Relaxed surfaces of AgAu2 (P-3m1)

Miller indices refer to the conventional cell with roughly a = 2.9 Å, c = 7.1 Å. A slab's termination, or an adsorbate's site, needn't be the most stable one. Unless it was free, the lattice is the bulk crystal's, which may come from another functional.

A (0001) slab (2 Ag and 4 Au atoms), relaxed in RPBE:
6
Lattice="2.9583 0 0 -1.4791 2.5619 0 0 0 26.5533" pbc="T T F"
Au 1.479 0.854 7.223
Ag 0 0 9.626
Au 0 1.708 12.03
Au 1.479 0.854 14.523
Ag 0 0 16.927
Au 0 1.708 19.33

A (0001) slab with O added as an adsorbate (14 Ag, 28 Au and 1 O atoms), relaxed in RPBE with the first 21 atoms held:
43
Lattice="-1.4791 7.6858 0 -7.3957 2.5619 0 0 0 26.5533" pbc="T T F"
Au -1.479 0.854 5.973
Au -5.917 3.416 5.973
Au -2.958 3.416 5.973
Au -7.396 5.978 5.973
Au -4.437 5.978 5.973
Au -1.479 5.978 5.973
Au -5.917 8.54 5.973
Ag 0 0 8.376
Ag -4.437 2.562 8.376
Ag -1.479 2.562 8.376
Ag -5.917 5.124 8.376
Ag -2.958 5.124 8.376
Ag -7.396 7.686 8.376
Ag -4.437 7.686 8.376
Au -2.958 1.708 10.78
Au -7.396 4.27 10.78
Au -4.437 4.27 10.78
Au -1.479 4.27 10.78
Au -5.917 6.832 10.78
Au -2.958 6.832 10.78
Au -7.396 9.394 10.78
Au -1.479 0.854 13.272
Au -5.913 3.409 13.278
Au -2.954 3.423 13.278
Au -7.401 5.973 13.26
Au -4.446 5.978 13.278
Au -1.481 5.985 13.26
Au -5.91 8.538 13.26
Ag -7.396 7.686 15.639
Ag -0.018 0.01 15.698
Ag -4.424 2.546 15.671
Ag -1.479 2.542 15.698
Ag -5.937 5.12 15.671
Ag -2.951 5.144 15.671
Ag -4.42 7.696 15.698
Au -4.437 4.27 18.043
Au -1.463 4.258 18.042
Au -5.914 6.851 18.042
Au -7.414 9.386 18.042
Au -3.143 1.781 18.219
Au -7.24 4.393 18.219
Au -2.929 6.636 18.219
O -1.479 0.854 19.212

A (0001) slab with O added as an adsorbate (14 Ag, 28 Au and 1 O atoms), relaxed in RPBE with the first 21 atoms held:
43
Lattice="-1.4791 7.6858 0 -7.3957 2.5619 0 0 0 26.5533" pbc="T T F"
Au -1.479 0.854 5.973
Au -5.917 3.416 5.973
Au -2.958 3.416 5.973
Au -7.396 5.978 5.973
Au -4.437 5.978 5.973
Au -1.479 5.978 5.973
Au -5.917 8.54 5.973
Ag 0 0 8.376
Ag -4.437 2.562 8.376
Ag -1.479 2.562 8.376
Ag -5.917 5.124 8.376
Ag -2.958 5.124 8.376
Ag -7.396 7.686 8.376
Ag -4.437 7.686 8.376
Au -2.958 1.708 10.78
Au -7.396 4.27 10.78
Au -4.437 4.27 10.78
Au -1.479 4.27 10.78
Au -5.917 6.832 10.78
Au -2.958 6.832 10.78
Au -7.396 9.394 10.78
Au -1.471 0.855 13.277
Au -5.92 3.409 13.277
Au -2.958 3.416 13.263
Au -7.397 5.985 13.258
Au -4.443 5.973 13.258
Au -1.484 5.984 13.277
Au -5.91 8.537 13.258
Ag -4.444 2.541 15.662
Ag -1.458 2.566 15.662
Ag -5.935 5.104 15.66
Ag -2.973 5.14 15.662
Ag -7.403 7.712 15.66
Ag -4.411 7.679 15.66
Ag 0 0 15.766
Au -2.929 1.712 18.039
Au -4.449 4.242 18.039
Au -1.497 4.294 18.039
Au -5.917 6.832 18.021
Au -7.43 4.487 18.257
Au -3.129 6.694 18.257
Au -7.19 9.315 18.257
O 0 0 19.211

A (0001) slab with OH added as an adsorbate (14 Ag, 28 Au, 1 H and 1 O atoms), relaxed in RPBE with the first 21 atoms held:
44
Lattice="-1.4791 7.6858 0 -7.3957 2.5619 0 0 0 26.5533" pbc="T T F"
Au -1.479 0.854 5.973
Au -5.917 3.416 5.973
Au -2.958 3.416 5.973
Au -7.396 5.978 5.973
Au -4.437 5.978 5.973
Au -1.479 5.978 5.973
Au -5.917 8.54 5.973
Ag 0 0 8.376
Ag -4.437 2.562 8.376
Ag -1.479 2.562 8.376
Ag -5.917 5.124 8.376
Ag -2.958 5.124 8.376
Ag -7.396 7.686 8.376
Ag -4.437 7.686 8.376
Au -2.958 1.708 10.78
Au -7.396 4.27 10.78
Au -4.437 4.27 10.78
Au -1.479 4.27 10.78
Au -5.917 6.832 10.78
Au -2.958 6.832 10.78
Au -7.396 9.394 10.78
Au -5.938 3.418 13.249
Au -4.462 5.972 13.249
Au -1.484 0.856 13.26
Au -2.961 3.402 13.274
Au -7.414 6.002 13.281
Au -1.497 5.987 13.263
Au -5.929 8.54 13.254
Ag -2.978 5.121 15.623
Ag -4.466 7.692 15.631
Ag -0.016 0.01 15.722
Ag -1.469 2.547 15.703
Ag -4.479 2.556 15.661
Ag -5.96 5.117 15.67
Ag -7.424 7.733 15.705
Au -4.434 4.271 18.005
Au -3.076 6.803 18.008
Au -3.015 1.692 18.061
Au -1.54 4.265 18.077
Au -5.97 6.822 18.073
Au -7.488 4.319 18.162
Au -7.425 9.319 18.167
O -6.772 2.946 19.906
H -6.019 3.378 20.346

A (0001) slab with OH added as an adsorbate (14 Ag, 28 Au, 1 H and 1 O atoms), relaxed in RPBE with the first 21 atoms held:
44
Lattice="-1.4791 7.6858 0 -7.3957 2.5619 0 0 0 26.5533" pbc="T T F"
Au -1.479 0.854 5.973
Au -5.917 3.416 5.973
Au -2.958 3.416 5.973
Au -7.396 5.978 5.973
Au -4.437 5.978 5.973
Au -1.479 5.978 5.973
Au -5.917 8.54 5.973
Ag 0 0 8.376
Ag -4.437 2.562 8.376
Ag -1.479 2.562 8.376
Ag -5.917 5.124 8.376
Ag -2.958 5.124 8.376
Ag -7.396 7.686 8.376
Ag -4.437 7.686 8.376
Au -2.958 1.708 10.78
Au -7.396 4.27 10.78
Au -4.437 4.27 10.78
Au -1.479 4.27 10.78
Au -5.917 6.832 10.78
Au -2.958 6.832 10.78
Au -7.396 9.394 10.78
Au -1.479 0.854 13.243
Au -5.907 3.404 13.276
Au -2.952 3.43 13.276
Au -7.404 5.973 13.258
Au -4.452 5.976 13.276
Au -1.479 5.987 13.258
Au -5.909 8.535 13.258
Ag -7.396 7.686 15.635
Ag -0.021 0.015 15.692
Ag -1.482 2.537 15.692
Ag -4.429 2.551 15.667
Ag -5.93 5.122 15.667
Ag -2.953 5.137 15.667
Ag -4.414 7.696 15.692
Au -1.444 4.241 18.05
Au -5.909 6.877 18.05
Au -7.438 9.378 18.05
Au -3.104 1.792 18.093
Au -4.437 4.27 18.084
Au -7.25 4.354 18.093
Au -2.958 6.663 18.093
O -1.479 0.854 19.563
H -1.479 0.854 20.538

A (0001) slab with OH added as an adsorbate (14 Ag, 28 Au, 1 H and 1 O atoms), relaxed in RPBE with the first 21 atoms held:
44
Lattice="-1.4791 7.6858 0 -7.3957 2.5619 0 0 0 26.5533" pbc="T T F"
Au -1.479 0.854 5.973
Au -5.917 3.416 5.973
Au -2.958 3.416 5.973
Au -7.396 5.978 5.973
Au -4.437 5.978 5.973
Au -1.479 5.978 5.973
Au -5.917 8.54 5.973
Ag 0 0 8.376
Ag -4.437 2.562 8.376
Ag -1.479 2.562 8.376
Ag -5.917 5.124 8.376
Ag -2.958 5.124 8.376
Ag -7.396 7.686 8.376
Ag -4.437 7.686 8.376
Au -2.958 1.708 10.78
Au -7.396 4.27 10.78
Au -4.437 4.27 10.78
Au -1.479 4.27 10.78
Au -5.917 6.832 10.78
Au -2.958 6.832 10.78
Au -7.396 9.394 10.78
Au -1.467 0.851 13.258
Au -5.925 3.407 13.258
Au -2.958 3.416 13.27
Au -7.399 5.994 13.255
Au -4.45 5.967 13.255
Au -1.483 5.99 13.258
Au -5.9 8.534 13.255
Ag -4.447 2.548 15.65
Ag -1.462 2.561 15.65
Ag -2.966 5.139 15.65
Ag -5.933 5.111 15.654
Ag -7.398 7.707 15.654
Ag -4.418 7.678 15.654
Ag 0 0 15.753
Au -2.923 1.718 18.042
Au -4.447 4.234 18.042
Au -1.505 4.296 18.042
Au -7.398 4.414 18.091
Au -5.917 6.832 18.067
Au -3.082 6.758 18.091
Au -7.27 9.324 18.091
O 0 0 19.628
H 0 0 20.603
